TaFe6Zn (P4/mmm)

TaFe6Zn was modelled from TaFe6Ga (P4/mmm; itself a constructed crystal) by replacing Ga by Zn.

How was it computed?
VASP relaxed the cell in PBEsol, with PBE PAW potentials (Fe, Zn, Ta_pv), a 450 eV cutoff, Gaussian smearing of 0.1 eV. That geometry also served for LAK (VASP). A copy was also relaxed with the machine-learned potential PET-OMat-S.

Computing times, on virtual CPUs of a shared AMD EPYC server
Method | k-points | One run
PBEsol (VASP) | 11×11×5 | not given
LAK (VASP) | 11×11×5 | not given
PET-OMat-S | n/a | under 1 s on 1 CPU
PBEsol+DMFT (w2dynamics) | 12×12×6 | 19 min on 8 CPUs
One run is the wall time to compute the 8-atom cell from scratch, at fixed geometry with those k-points, plus any analysis of its bands, orbitals and charges, which differs between methods. DMFT's k-points and times are for primitive cells, which can have fewer atoms, and one run covers its bands and all the iterations of its loop.

The anisotropy is the energy with the spins across an axis, as a mean over such directions, less that with them along it. Here that axis is the crystal's main axis of symmetry. It is the spin-orbit part alone, with no dipolar or shape energy, for a perfectly ordered crystal at 0 K, from the magnetic force theorem on a finer k-mesh than the one listed (in the first method, 18×18×9). In tests on 17 metals, PBEsol gave the measured sign for 16, but came within a factor of two for only 10. Bulk TaFe6Zn was computed with parallel spins. At its relaxed geometry under PBEsol, the lower of two antiparallel starts ends about 20 meV per magnetic atom higher, and no other order was tried. A review of the runs doubts the formation energy from LAK (VASP), as the result may owe much to the strain of another method's geometry.

Where are the atoms?
The crystal is tetragonal (P4/mmm). Its primitive cell in POSCAR format:
TaFe6Zn
1.0
0 2.5075 -2.5075
0 2.5075 2.5075
7.5886 0 0
Fe Zn Ta
6 1 1
Direct
0.5 0.5 0
0.5 0.5 0.5
0 0.5 0.2628
0 0.5 0.7372
0.5 0 0.2628
0.5 0 0.7372
0 0 0.5
0 0 0

What does the calculation predict?
Property | PBEsol | PET-OMat-S | LAK
Formation energy (eV/atom) | −0.010 | 0.001 | n/a
Spin moment per atom (μB) | 1.49 | n/a | 1.61
Volume per atom (Å³) | 11.93 | 12.52 | n/a
Magnetocrystalline anisotropy (positive for an easy axis), in meV/atom | 0.032 | n/a | n/a

It has no band gap in PBEsol, and the states at the Fermi level are mainly Fe d. Dynamical mean-field theory (PBEsol+DMFT in w2dynamics; U = 6.6 eV and J = 0.82 eV on Fe d) describes the paramagnet at 600 K. Such results depend on U and J. The paramagnet is a metal whose carriers scatter off the localised d electrons of Fe, so no mass enhancement is given. It has unscreened d moments of up to 1.5 μB.

What is known of its stability?
At 0 K, PET-OMat-S finds it unstable against strain.